Relaxed structures: R-3m KNdS2(10-14) on P-4m2 CdZnTe2(112) [zincblende (110)]

3 cells of KNdS2(10-14) on 2 of CdZnTe2(112), with [20-2-1] along [11-1]; the film is strained by +2.4% and +0.1% in the plane and −0.4% along its normal. The learned potential PET-MAD placed the film on the substrate, for up to three pairs of terminations. DFT then relaxed up to 6 Å on each side of the interface, with the rest of the substrate held and the rest of the film rigid, and the same atoms of each slab alone.

The interface (20 Cd, 18 K, 18 Nd, 36 S, 40 Te and 20 Zn atoms), relaxed in r2SCAN+rVV10:
152
Lattice="0 8.9427 0 -12.5314 0 0 0 0 51.84" pbc="T T F"
Te -10.996 8.486 6.511
Te -4.73 8.486 6.511
Te -11.207 4.248 6.674
Te -4.942 4.248 6.674
Cd -9.852 1.925 7.325
Cd -3.586 1.925 7.325
Zn -9.844 6.335 7.363
Zn -3.578 6.335 7.363
Cd -12.444 8.62 8.916
Cd -6.178 8.62 8.916
Zn -12.508 4.149 8.955
Zn -6.243 4.149 8.955
Te -7.802 6.304 8.955
Te -1.536 6.304 8.955
Te -7.785 1.997 9.153
Te -1.519 1.997 9.153
Te -10.968 4.096 11.139
Te -4.702 4.096 11.139
Zn -9.399 1.951 11.254
Zn -3.133 1.951 11.254
Cd -9.399 6.423 11.254
Cd -3.133 6.423 11.254
Te -10.965 8.753 11.346
Te -4.699 8.753 11.346
Te -7.832 1.897 13.396
Te -1.566 1.897 13.396
Cd -6.266 4.228 13.489
Cd 0 4.228 13.489
Zn -6.266 8.699 13.489
Zn 0 8.699 13.489
Te -7.832 6.558 13.582
Te -1.566 6.558 13.582
Te -10.965 8.645 15.631
Te -4.699 8.645 15.631
Cd -9.399 2.033 15.724
Cd -3.133 2.033 15.724
Zn -9.399 6.504 15.724
Zn -3.133 6.504 15.724
Te -10.965 4.362 15.817
Te -4.699 4.362 15.817
Te -7.832 6.45 17.867
Te -1.566 6.45 17.867
Zn -6.266 4.309 17.959
Zn 0 4.309 17.959
Cd -6.266 8.78 17.959
Cd 0 8.78 17.959
Te -7.832 2.167 18.052
Te -1.566 2.167 18.052
Te -10.965 4.255 20.102
Te -4.699 4.255 20.102
Zn -9.399 2.114 20.195
Zn -3.133 2.114 20.195
Cd -9.399 6.585 20.195
Cd -3.133 6.585 20.195
Te -10.965 8.915 20.287
Te -4.699 8.915 20.287
Te -7.793 2.062 22.315
Te -1.613 2.046 22.361
Cd -0.07 4.389 22.373
Zn -0.024 8.868 22.421
Cd -6.188 4.369 22.477
Te -7.742 6.713 22.456
Te -1.597 6.744 22.524
Zn -6.206 8.877 22.494
Cd -9.497 2.123 24.53
Zn -9.37 6.725 24.507
Te -10.909 4.551 24.596
Te -11.018 8.758 24.579
Cd -3.115 2.049 24.749
Zn -3.057 6.804 24.737
Te -4.528 4.527 24.781
Te -4.81 8.783 24.804
Zn -6.651 4.534 26.226
Zn -0.354 4.553 26.257
Te -7.924 2.388 26.819
Te -8.103 6.549 26.78
Te -1.352 2.282 26.943
Te -1.623 6.68 26.939
Cd -12.244 8.853 27.146
Cd -6.6 8.874 27.122
S -10.914 0.138 29.393
S -6.55 0.071 29.736
K -4.428 6.468 29.698
Nd -8.734 2.075 29.958
K -8.777 6.462 30.01
S -2.46 0.108 30.063
Nd -0.464 2.029 30.091
K -0.39 6.471 30.053
Nd -4.469 1.994 30.172
S -10.83 3.954 30.165
S -6.601 3.954 30.165
S -2.495 4.002 30.26
S -8.719 2.058 32.779
S -4.561 2.094 32.91
S -0.357 2.097 32.898
Nd -10.807 4.053 32.995
Nd -6.636 4.089 32.98
Nd -2.455 4.097 33.034
K -10.831 8.526 32.961
K -6.606 8.5 32.952
K -2.465 8.523 33.065
S -8.732 6.038 33.15
S -4.553 6.031 33.15
S -0.346 6.032 33.167
S -10.81 4.128 35.866
S -6.633 4.128 35.866
S -2.455 4.128 35.866
K -8.721 1.624 36.012
K -4.544 1.624 36.012
K -0.367 1.624 36.012
Nd -8.721 6.095 36.012
Nd -4.544 6.095 36.012
Nd -0.367 6.095 36.012
S -10.81 8.062 36.159
S -6.633 8.062 36.159
S -2.456 8.062 36.159
S -8.721 6.167 38.869
S -4.544 6.167 38.869
S -0.367 6.167 38.869
K -10.81 3.663 39.016
K -6.633 3.663 39.016
K -2.456 3.663 39.016
Nd -10.81 8.134 39.016
Nd -6.633 8.134 39.016
Nd -2.456 8.134 39.016
S -8.721 1.159 39.163
S -4.544 1.159 39.163
S -0.367 1.159 39.163
S -10.815 8.232 41.943
S -6.638 8.232 41.943
S -2.46 8.232 41.943
Nd -8.723 1.27 42.091
Nd -4.546 1.27 42.091
Nd -0.369 1.27 42.091
K -8.723 5.782 42.072
K -4.546 5.782 42.072
K -0.369 5.782 42.072
S -10.811 3.312 42.176
S -6.634 3.312 42.176
S -2.457 3.312 42.176
S -8.721 1.459 44.952
S -4.544 1.459 44.952
S -0.367 1.459 44.952
Nd -10.809 3.5 44.982
Nd -6.632 3.5 44.982
Nd -2.455 3.5 44.982
S -8.719 5.361 45.229
S -4.542 5.361 45.229
S -0.365 5.361 45.229
K -10.806 7.849 45.167
K -6.629 7.849 45.167
K -2.452 7.849 45.167

The strained slab of R-3m KNdS2(10-14) alone (18 K, 18 Nd and 36 S atoms), relaxed in r2SCAN+rVV10:
72
Lattice="0 8.9427 0 -12.5314 0 0 0 0 28.8" pbc="T T F"
S -10.795 0.154 6.774
S -6.618 0.154 6.774
S -2.441 0.154 6.774
K -8.706 6.55 6.77
K -4.529 6.549 6.77
K -0.353 6.55 6.771
S -10.795 3.985 7.041
S -6.618 3.985 7.041
S -2.441 3.985 7.041
Nd -8.707 1.983 7.087
Nd -4.53 1.983 7.087
Nd -0.352 1.983 7.087
S -8.707 2.18 9.81
S -4.53 2.18 9.81
S -0.353 2.18 9.81
Nd -10.796 4.188 9.871
Nd -6.619 4.188 9.871
Nd -2.442 4.188 9.871
K -10.795 8.59 9.891
K -6.618 8.59 9.891
K -2.441 8.59 9.892
S -8.707 6.123 10.021
S -4.53 6.123 10.021
S -0.353 6.123 10.021
S -10.796 4.245 12.749
S -6.619 4.245 12.749
S -2.442 4.245 12.749
K -8.707 1.741 12.895
K -4.53 1.741 12.895
K -0.353 1.741 12.895
Nd -8.707 6.212 12.895
Nd -4.53 6.212 12.895
Nd -0.353 6.212 12.895
S -10.796 8.179 13.042
S -6.619 8.179 13.042
S -2.442 8.179 13.042
S -8.707 6.284 15.752
S -4.53 6.284 15.752
S -0.353 6.284 15.752
K -10.796 3.78 15.899
K -6.619 3.78 15.899
K -2.442 3.78 15.899
Nd -10.796 8.251 15.899
Nd -6.619 8.251 15.899
Nd -2.442 8.251 15.899
S -8.707 1.276 16.046
S -4.53 1.276 16.046
S -0.353 1.276 16.046
S -10.801 8.349 18.826
S -6.623 8.349 18.826
S -2.446 8.349 18.826
Nd -8.709 1.387 18.974
Nd -4.532 1.387 18.974
Nd -0.355 1.387 18.974
K -8.709 5.899 18.955
K -4.532 5.899 18.955
K -0.355 5.899 18.955
S -10.797 3.429 19.059
S -6.62 3.429 19.059
S -2.443 3.429 19.059
S -8.707 1.576 21.835
S -4.53 1.576 21.835
S -0.353 1.576 21.835
Nd -10.795 3.617 21.865
Nd -6.618 3.617 21.865
Nd -2.441 3.617 21.865
K -10.792 7.966 22.05
K -6.615 7.966 22.05
K -2.438 7.966 22.05
S -8.705 5.478 22.112
S -4.528 5.478 22.112
S -0.351 5.478 22.112
